Relaxed structures: Pnma Ba3GeO(010) on Pnma CaTiO3(010)

1 cell of Ba3GeO(010) on 2 of CaTiO3(010), with [001] along [101]; the film is strained by +2.2% and +0.3% in the plane and −0.9% along its normal. The learned potential PET-MAD placed the film on the substrate, for up to three pairs of terminations. DFT then relaxed up to 6 Å on each side of the interface, with the rest of the substrate held and the rest of the film rigid, and the same atoms of each slab alone.

The interface (30 Ba, 20 Ca, 10 Ge, 70 O and 20 Ti atoms), relaxed in r2SCAN+rVV10:
150
Lattice="5.3625 5.4441 0 -5.3625 5.4441 0 0 0 60.48" pbc="T T F"
O -2.336 2.587 7.881
O -0.342 5.307 7.881
O 5.021 5.307 7.881
O -2.336 8.031 7.881
Ca -0.086 2.984 8.091
Ca -2.589 5.703 8.091
Ca 2.774 5.703 8.091
Ca -0.086 8.428 8.091
O 1.096 1.595 9.497
O -3.775 4.319 9.497
O 1.587 4.319 9.497
O 1.096 7.04 9.497
Ti 0.003 0.055 9.733
Ti -2.681 2.776 9.732
Ti 2.682 2.776 9.732
Ti 0.003 5.499 9.733
O -1.092 3.814 10.045
O -1.587 6.536 10.046
O 3.775 6.536 10.046
O -1.092 9.259 10.045
Ca -0.026 2.506 11.718
O 2.286 2.821 11.693
Ca -2.654 5.226 11.718
Ca 2.708 5.226 11.718
O -4.966 5.543 11.692
O 0.396 5.543 11.692
Ca -0.026 7.95 11.718
O 2.286 8.265 11.693
O -1.122 3.865 13.275
O -1.559 6.587 13.275
O 3.803 6.587 13.275
O -1.122 9.309 13.275
Ti 0 0 13.579
Ti -2.681 2.722 13.579
Ti 2.681 2.722 13.579
Ti 0 5.444 13.579
O 1.122 1.579 13.883
O -3.803 4.302 13.883
O 1.559 4.302 13.883
O 1.122 7.024 13.883
O -2.273 2.623 15.484
Ca 0.044 2.947 15.484
O -0.408 5.345 15.484
O 4.954 5.345 15.484
Ca -2.725 5.669 15.484
Ca 2.637 5.669 15.484
O -2.273 8.067 15.484
Ca 0.044 8.391 15.484
O 1.122 1.579 17.085
O -3.803 4.302 17.085
O 1.559 4.302 17.085
O 1.122 7.024 17.085
Ti 0 0 17.389
Ti -2.681 2.722 17.389
Ti 2.681 2.722 17.389
Ti 0 5.444 17.389
O -1.122 3.865 17.693
O -1.559 6.587 17.693
O 3.803 6.587 17.693
O -1.122 9.309 17.693
Ca -0.044 2.497 19.294
O 2.273 2.821 19.294
Ca -2.637 5.219 19.294
Ca 2.725 5.219 19.294
O -4.954 5.543 19.294
O 0.408 5.543 19.294
Ca -0.044 7.941 19.294
O 2.273 8.265 19.294
O -1.128 3.87 20.906
O -1.556 6.587 20.928
O 3.803 6.585 20.877
O -1.109 9.306 20.913
Ti -5.341 5.426 21.148
Ti 0 5.412 21.139
Ti 2.66 8.123 21.15
Ti -2.667 8.157 21.206
O 1.129 1.559 21.506
O 1.541 4.304 21.492
O -3.808 4.292 21.558
O 1.125 7.018 21.559
O -2.184 2.568 23.109
Ca 0.167 2.912 23.105
O -0.392 5.34 23.129
O 4.909 5.412 23.118
Ca -2.749 5.712 23.125
O -2.353 8.159 23.103
Ca -0.039 8.338 23.148
Ca 2.581 5.526 23.156
O -3.946 4.149 24.733
O 1.227 1.472 24.752
Ti -2.602 2.782 24.824
Ti -0.05 0.061 24.885
O 1.405 4.203 24.87
Ti -0.107 5.448 24.925
O 1.31 6.893 24.978
Ti 2.668 2.713 25.186
O -1.37 6.768 25.205
O -1.218 9.497 25.304
O -1.268 3.993 25.375
O 3.953 6.764 25.459
O 2.503 2.765 27.014
Ba 0.085 8.156 27.135
Ba 2.692 5.341 27.265
Ba -0.119 2.736 27.378
Ge 0.134 5.354 29.312
Ba -2.684 6.936 29.27
Ge -0.042 10.64 29.281
Ba 2.651 4.982 31.415
Ba 0.387 8.049 31.378
O -2.451 7.618 31.854
O 2.888 7.624 32.094
Ba 0.179 1.813 32.212
Ba -2.122 4.921 32.205
Ge 0.317 4.721 34.462
Ba 2.387 7.324 34.464
Ba -2.185 8.114 34.462
Ge 0.388 10.234 34.463
Ba 0.178 1.808 36.716
Ba -2.121 4.921 36.72
O -2.503 7.641 37.114
O 2.859 7.644 37.115
Ba 2.484 4.916 37.508
Ba 0.178 8.031 37.515
Ba -2.029 2.518 39.765
Ge 0.047 5.121 39.766
Ba -2.818 7.164 39.765
Ge -0.036 10.496 39.765
Ba 2.485 4.918 42.023
Ba 0.179 8.03 42.017
O -2.503 7.639 42.416
O 2.86 7.645 42.416
Ba 0.179 1.813 42.816
Ba -2.122 4.921 42.81
Ge 0.317 4.721 45.066
Ba 2.387 7.324 45.068
Ba -2.185 8.114 45.067
Ge 0.388 10.234 45.067
Ba 0.178 1.808 47.32
Ba -2.121 4.921 47.325
O -2.568 7.595 47.718
O 2.899 7.711 47.805
Ba 2.471 4.864 48.134
Ba 0.125 7.998 48.158
Ba -1.897 2.58 50.337
Ge 0.04 5.196 50.274
Ge -0.274 10.424 50.351
Ba -3.008 6.91 50.542
Ba 0.011 7.923 52.466
Ba 2.411 4.776 52.558
O -2.285 8.036 52.625

The strained slab of Pnma Ba3GeO(010) alone (30 Ba, 10 Ge and 10 O atoms), relaxed in r2SCAN+rVV10:
50
Lattice="5.3625 5.4441 0 -5.3625 5.4441 0 0 0 40.32" pbc="T T F"
O -2.248 7.991 7.26
Ba 2.407 4.719 7.358
Ba 0.037 7.872 7.44
Ba -2.99 6.893 9.384
Ba -1.919 2.542 9.599
Ge 0.066 5.147 9.637
Ge -0.25 10.359 9.556
Ba 2.509 4.82 11.796
Ba 0.145 7.933 11.771
O 2.925 7.661 12.109
O -2.537 7.557 12.207
Ba 0.193 1.776 12.606
Ba -2.108 4.884 12.599
Ge 0.331 4.684 14.856
Ba 2.401 7.287 14.857
Ba -2.171 8.077 14.856
Ge 0.402 10.197 14.857
Ba 0.192 1.771 17.11
Ba -2.107 4.884 17.114
O -2.489 7.604 17.508
O 2.873 7.607 17.509
Ba 2.498 4.879 17.902
Ba 0.192 7.994 17.909
Ba -2.015 2.481 20.159
Ge 0.061 5.084 20.16
Ba -2.804 7.127 20.159
Ge -0.022 10.459 20.159
Ba 2.499 4.881 22.417
Ba 0.193 7.993 22.411
O -2.489 7.602 22.81
O 2.873 7.608 22.81
Ba 0.193 1.776 23.21
Ba -2.108 4.884 23.204
Ge 0.331 4.684 25.46
Ba 2.401 7.287 25.462
Ba -2.171 8.077 25.461
Ge 0.402 10.197 25.461
Ba 0.192 1.771 27.714
Ba -2.107 4.884 27.719
O -2.554 7.558 28.112
O 2.913 7.674 28.199
Ba 2.484 4.827 28.528
Ba 0.139 7.961 28.552
Ba -1.883 2.543 30.731
Ge 0.054 5.159 30.668
Ge -0.26 10.387 30.745
Ba -2.995 6.873 30.936
Ba 0.025 7.886 32.86
Ba 2.425 4.739 32.952
O -2.271 7.999 33.019

The interface (30 Ba, 20 Ca, 10 Ge, 70 O and 20 Ti atoms), relaxed in r2SCAN+rVV10:
150
Lattice="5.3625 5.4441 0 -5.3625 5.4441 0 0 0 60.48" pbc="T T F"
O -1.165 3.883 7.597
O -1.513 6.605 7.6
O 3.849 6.605 7.6
O -1.165 9.327 7.597
Ti -2.58 2.813 7.955
Ti -0.1 5.534 7.955
Ti 5.262 5.534 7.955
Ti -2.58 8.257 7.955
O 1.205 1.425 8.121
O -3.884 4.148 8.123
O 1.479 4.148 8.123
O 1.205 6.869 8.121
Ca 0.092 2.899 9.625
Ca -2.771 5.622 9.624
Ca 2.592 5.622 9.624
Ca 0.092 8.343 9.625
O -2.247 2.633 9.761
O -0.431 5.353 9.761
O 4.931 5.353 9.761
O -2.247 8.077 9.761
O 1.131 1.59 11.337
O -3.81 4.312 11.338
O 1.552 4.312 11.338
O 1.131 7.034 11.337
Ti 0.013 5.375 11.678
Ti -2.694 8.098 11.676
Ti 2.668 8.098 11.676
Ti 0.013 10.819 11.678
O -1.13 3.894 11.98
O -1.549 6.616 11.98
O 3.813 6.616 11.98
O -1.13 9.338 11.98
Ca -0.044 2.497 13.547
O 2.273 2.821 13.547
Ca -2.637 5.219 13.547
Ca 2.725 5.219 13.547
O -4.954 5.543 13.547
O 0.408 5.543 13.547
Ca -0.044 7.941 13.547
O 2.273 8.265 13.547
O -1.122 3.865 15.148
O -1.559 6.587 15.148
O 3.803 6.587 15.148
O -1.122 9.309 15.148
Ti 0 0 15.452
Ti -2.681 2.722 15.452
Ti 2.681 2.722 15.452
Ti 0 5.444 15.452
O 1.122 1.579 15.756
O -3.803 4.302 15.756
O 1.559 4.302 15.756
O 1.122 7.024 15.756
O -2.273 2.623 17.357
Ca 0.044 2.947 17.357
O -0.408 5.345 17.357
O 4.954 5.345 17.357
Ca -2.725 5.669 17.357
Ca 2.637 5.669 17.357
O -2.273 8.067 17.357
Ca 0.044 8.391 17.357
O 1.122 1.579 18.958
O -3.803 4.302 18.958
O 1.559 4.302 18.958
O 1.122 7.024 18.958
Ti 0 0 19.262
Ti -2.681 2.722 19.262
Ti 2.681 2.722 19.262
Ti 0 5.444 19.262
O -1.122 3.865 19.566
O -1.559 6.587 19.566
O 3.803 6.587 19.566
O -1.122 9.309 19.566
Ca -0.049 2.504 21.133
Ca -2.674 5.235 21.114
Ca 2.74 5.205 21.143
O 0.426 5.523 21.134
Ca -0.011 7.943 21.114
O 2.301 8.298 21.142
O 2.262 2.792 21.176
O -4.986 5.557 21.186
O -1.099 3.859 22.799
O -1.583 6.539 22.762
O 3.781 6.552 22.811
O -1.106 9.244 22.774
Ti -0.005 0.059 23.143
Ti -2.656 2.779 23.093
Ti 2.677 2.756 23.108
Ti 0.002 5.487 23.055
O 1.132 7.042 23.226
O -3.801 4.328 23.356
O 1.6 4.303 23.363
O 1.08 1.582 23.462
Ca -0.01 8.336 24.657
Ca -2.528 5.632 24.771
Ca 2.617 5.78 24.776
O -2.388 2.627 24.946
Ca -0.073 3.107 24.921
O -0.256 5.468 24.92
O 4.896 5.199 25.027
O -2.243 7.967 24.989
O 0.449 2.784 27.071
Ba -0.213 0.515 27.488
Ba 2.796 2.898 27.502
Ba -0.309 3.815 29.283
Ge -2.872 5.759 29.526
Ba 0.75 8.143 29.537
Ge 2.684 5.619 29.625
Ba -2.55 8.21 31.72
Ba -0.184 0.435 31.751
O 0.137 3.124 32.142
O 0.216 8.488 32.05
Ba -2.515 3.466 32.54
Ba 0.546 5.802 32.533
Ba 0.483 2.609 34.79
Ge -2.307 5.934 34.79
Ge 2.985 6.002 34.789
Ba -0.307 8.843 34.791
Ba -2.516 3.471 37.043
Ba 0.548 5.802 37.048
O 0.165 3.082 37.442
O 0.165 8.523 37.442
Ba -0.211 0.363 37.835
Ba -2.517 8.136 37.843
Ba -0.15 3.559 40.093
Ge 2.716 5.602 40.093
Ge -2.73 5.671 40.093
Ba 0.639 8.205 40.093
Ba -2.515 8.137 42.344
Ba -0.209 0.361 42.351
O 0.165 3.084 42.744
O 0.165 8.522 42.743
Ba -2.515 3.466 43.144
Ba 0.546 5.802 43.137
Ba 0.483 2.609 45.394
Ge -2.307 5.934 45.395
Ge 2.985 6.002 45.394
Ba -0.307 8.843 45.396
Ba -2.516 3.471 47.648
Ba 0.548 5.802 47.653
O 0.101 3.128 48.046
O 0.204 8.457 48.133
Ba -0.224 0.415 48.461
Ba -2.569 8.169 48.485
Ge 2.708 5.527 50.602
Ge -2.968 5.744 50.679
Ba 0.771 8.143 50.665
Ba -0.34 3.813 50.87
Ba 2.679 2.8 52.794
Ba -0.283 0.503 52.886
O 0.384 2.687 52.953
